Relaxed point defects in MgCd3Y8Se16 (P-4m2)

Each is one defect in a periodic cell, named by the atoms that it adds and removes. Nearby atoms may have rearranged, and its site needn't be the most stable one. Unless it was free, the lattice is the bulk crystal's, which may come from another functional.

One Se vacancy (Cd9Mg3Se47Y24), relaxed in r2SCAN+rVV10:
83
Lattice="8.2459 8.2459 0 -8.2459 0 -11.6477 -16.4918 0 11.6477" pbc="T T T"
Se -6.052 4.12 -10.237
Se -10.34 0.001 -10.129
Cd -8.213 4.124 -8.717
Se -12.33 1.961 -7.374
Se -4.086 6.294 -7.392
Y 2.086 8.245 -7.404
Y -14.401 0.004 -7.29
Y -10.28 0.003 -7.29
Se -4.138 1.951 -7.33
Se -8.213 6.275 -7.17
Se -8.181 1.948 -7.14
Se 0.062 6.301 -7.14
Cd -4.126 4.158 -5.856
Se -14.48 0.005 -4.432
Se -10.133 0 -4.423
Se -10.181 8.234 -4.424
Y -16.468 2.066 -4.323
Y -8.287 2.13 -4.323
Se -10.194 4.135 -4.277
Se -6.266 4.086 -4.285
Se -1.972 4.123 -4.289
Y -0.047 6.1 -4.317
Y -8.199 6.205 -4.318
Cd 3.013 8.221 -3.712
Cd -20.606 0 -2.907
Cd -12.326 0.002 -2.878
Se -8.221 2.105 -1.502
Se 0.038 2.143 -1.479
Se -16.505 2.158 -1.472
Se -16.477 6.12 -1.482
Se -8.2 6.104 -1.469
Se -0.011 6.112 -1.501
Se 4.096 6.131 -1.456
Se -4.13 2.115 -1.439
Se -20.601 2.165 -1.382
Se -12.345 2.186 -1.386
Y -2.082 4.047 -1.423
Y -14.443 4.131 -1.437
Y -10.263 4.135 -1.411
Y -6.128 4.082 -1.425
Y 2.093 4.156 -1.439
Se -12.342 6.074 -1.377
Se -4.094 6.073 -1.382
Mg -16.48 0.013 0.004
Mg -0.016 0.01 -0.025
Mg 0.009 8.225 0.011
Y -4.11 2.034 1.378
Y -20.561 2.071 1.449
Se -14.292 4.136 1.411
Se -10.39 4.11 1.421
Se -6.056 4.116 1.413
Se -2.143 4.11 1.416
Se -18.637 4.153 1.403
Y 4.128 6.218 1.357
Se -22.583 0.004 1.476
Se -18.593 0.005 1.53
Se -6.12 0.004 1.508
Y -12.359 2.041 1.457
Y -12.318 6.194 1.459
Y -4.103 6.187 1.463
Se -6.099 8.24 1.505
Se -2.113 8.242 1.512
Cd -16.464 4.129 2.927
Cd -8.21 4.118 2.945
Se -12.349 1.948 4.302
Se -12.38 6.298 4.325
Se -4.107 6.287 4.31
Y -18.531 0.007 4.422
Y -6.182 8.245 4.368
Y -2.032 8.237 4.373
Se -16.479 1.978 4.463
Se -8.221 1.956 4.471
Se -8.239 6.282 4.457
Cd -12.374 4.104 5.841
Cd -4.152 4.107 5.826
Se -18.54 0.008 7.23
Se -6.282 8.245 7.218
Y -16.543 1.994 7.321
Y -8.314 6.238 7.308
Se -14.552 4.12 7.354
Se -10.201 4.104 7.351
Se -6.299 4.16 7.369
Y -10.342 4.188 10.191
